Relaxed crystal structures

Cu2HgSiS4 (Pmn21), relaxed in r2SCANh:
{"group": "Pmn2_1", "cell": {"a": 7.603, "b": 6.457, "c": 6.265}, "sites": [["Cu", "4b", 0.2488, 0.1741, 0], ["Hg", "2a", 0, 0.3475, 0.4968], ["Si", "2a", 0, 0.6808, 0.006], ["S", "2a", 0, 0.3596, 0.0921], ["S", "2a", 0, 0.7093, 0.666], ["S", "4b", 0.2229, 0.8396, 0.1348]]}

Hg2GeSe4 (I-4), relaxed in r2SCANh:
{"group": "I-4", "cell": {"a": 5.745, "c": 11.48}, "sites": [["Hg", "2a", 0, 0, 0], ["Hg", "2c", 0, 0.5, 0.25], ["Ge", "2b", 0, 0, 0.5], ["Se", "8g", 0.1952, 0.2561, 0.6293]]}

Ag2HgSiSe4 (I-42m), relaxed in r2SCANh:
{"group": "I-42m", "cell": {"a": 5.836, "c": 12.097}, "sites": [["Ag", "4d", 0, 0.5, 0.25], ["Hg", "2a", 0, 0, 0], ["Si", "2b", 0, 0, 0.5], ["Se", "8i", 0.2197, 0.2197, 0.3848]]}

Ag2HgSiSe4 (Pmn21), relaxed in r2SCANh:
{"group": "Pmn2_1", "cell": {"a": 8.076, "b": 7.344, "c": 6.936}, "sites": [["Ag", "4b", 0.241, 0.1792, 0], ["Hg", "2a", 0, 0.3626, 0.5271], ["Si", "2a", 0, 0.6746, 0.0213], ["Se", "2a", 0, 0.386, 0.1372], ["Se", "2a", 0, 0.6856, 0.6923], ["Se", "4b", 0.2277, 0.8334, 0.1244]]}

Zn3TeSe2 (Cc), relaxed in r2SCANh:
{"group": "Cc", "cell": {"a": 7.119, "b": 12.334, "c": 7.116, "beta": 109.4}, "sites": [["Zn", "4a", 0, 0.0825, 0], ["Zn", "4a", 0.0214, 0.241, 0.5014], ["Zn", "4a", 0.0265, 0.4068, 0.0196], ["Te", "4a", 0.391, 0.0853, 0.1313], ["Se", "4a", 0.3901, 0.2538, 0.6324], ["Se", "4a", 0.3912, 0.4172, 0.1318]]}

SiSe (Cmc21), relaxed in r2SCANh:
{"group": "Cmc2_1", "cell": {"a": 3.507, "b": 14.643, "c": 3.98}, "sites": [["Si", "4a", 0, 0.0437, 0], ["Se", "4a", 0, 0.3558, 0.454]]}

Hg2CdTe2Se (P3m1), relaxed in r2SCANh:
{"group": "P3m1", "cell": {"a": 4.54, "c": 11.083}, "sites": [["Cd", "1a", 0, 0, 0], ["Te", "1a", 0, 0, 0.2569], ["Hg", "1b", "1/3", "2/3", 0.3481], ["Te", "1b", "1/3", "2/3", 0.6027], ["Hg", "1c", "2/3", "1/3", 0.6926], ["Se", "1c", "2/3", "1/3", 0.9347]]}
